Relaxed structures: Li3TlTe3

In Li3TlTe3, a fraction x of the Te atoms was replaced by Se. Every composition used one cell of 7 atoms with 3 of these sites, and the atoms and the lattice relaxed.

Li3TlTe3 (Pm-3m), relaxed in PBEsol (VASP):
{"group": "Pm-3m", "cell": {"a": 5.929}, "sites": [["Li", "3d", 0, 0, 0.5], ["Te", "3c", 0, 0.5, 0.5], ["Tl", "1b", 0.5, 0.5, 0.5]]}

Li3TlTe3 (Pm-3m), relaxed in revPBE (SIESTA):
{"group": "Pm-3m", "cell": {"a": 6.122}, "sites": [["Li", "3d", 0, 0, 0.5], ["Te", "3c", 0, 0.5, 0.5], ["Tl", "1b", 0.5, 0.5, 0.5]]}

Li3TlTe2Se (P4/mmm), unstable to distortion according to a learned potential, relaxed in PBE (GPAW):
{"group": "P4/mmm", "cell": {"a": 5.964, "c": 5.731}, "sites": [["Li", "1b", 0, 0, 0.5], ["Li", "2f", 0, 0.5, 0], ["Se", "1c", 0.5, 0.5, 0], ["Te", "2e", 0, 0.5, 0.5], ["Tl", "1d", 0.5, 0.5, 0.5]]}

Li3TlTe2Se (P4/mmm), unstable to distortion according to a learned potential, relaxed in r2SCAN (GPAW):
{"group": "P4/mmm", "cell": {"a": 5.939, "c": 5.709}, "sites": [["Li", "1b", 0, 0, 0.5], ["Li", "2f", 0, 0.5, 0], ["Se", "1c", 0.5, 0.5, 0], ["Te", "2e", 0, 0.5, 0.5], ["Tl", "1d", 0.5, 0.5, 0.5]]}

Li3TlTe2Se (P4/mmm), unstable to distortion according to a learned potential, relaxed in revPBE (SIESTA):
{"group": "P4/mmm", "cell": {"a": 6.064, "c": 5.832}, "sites": [["Li", "1b", 0, 0, 0.5], ["Li", "2f", 0, 0.5, 0], ["Se", "1c", 0.5, 0.5, 0], ["Te", "2e", 0, 0.5, 0.5], ["Tl", "1d", 0.5, 0.5, 0.5]]}

Li3TlTeSe2 (P4/mmm), unstable to distortion according to a learned potential, relaxed in PBE (GPAW):
{"group": "P4/mmm", "cell": {"a": 5.657, "c": 5.918}, "sites": [["Li", "1b", 0, 0, 0.5], ["Li", "2f", 0, 0.5, 0], ["Se", "2e", 0, 0.5, 0.5], ["Te", "1c", 0.5, 0.5, 0], ["Tl", "1d", 0.5, 0.5, 0.5]]}

Li3TlTeSe2 (P4/mmm), unstable to distortion according to a learned potential, relaxed in revPBE (SIESTA):
{"group": "P4/mmm", "cell": {"a": 5.757, "c": 6.011}, "sites": [["Li", "1b", 0, 0, 0.5], ["Li", "2f", 0, 0.5, 0], ["Se", "2e", 0, 0.5, 0.5], ["Te", "1c", 0.5, 0.5, 0], ["Tl", "1d", 0.5, 0.5, 0.5]]}

Li3TlSe3 (Pm-3m), unstable to distortion according to a learned potential, relaxed in PBE (GPAW):
{"group": "Pm-3m", "cell": {"a": 5.587}, "sites": [["Li", "3d", 0, 0, 0.5], ["Se", "3c", 0, 0.5, 0.5], ["Tl", "1b", 0.5, 0.5, 0.5]]}

Li3TlSe3 (Pm-3m), unstable to distortion according to a learned potential, relaxed in r2SCAN (GPAW):
{"group": "Pm-3m", "cell": {"a": 5.557}, "sites": [["Li", "3d", 0, 0, 0.5], ["Se", "3c", 0, 0.5, 0.5], ["Tl", "1b", 0.5, 0.5, 0.5]]}

Li3TlSe3 (Pm-3m), unstable to distortion according to a learned potential, relaxed in revPBE (SIESTA):
{"group": "Pm-3m", "cell": {"a": 5.684}, "sites": [["Li", "3d", 0, 0, 0.5], ["Se", "3c", 0, 0.5, 0.5], ["Tl", "1b", 0.5, 0.5, 0.5]]}
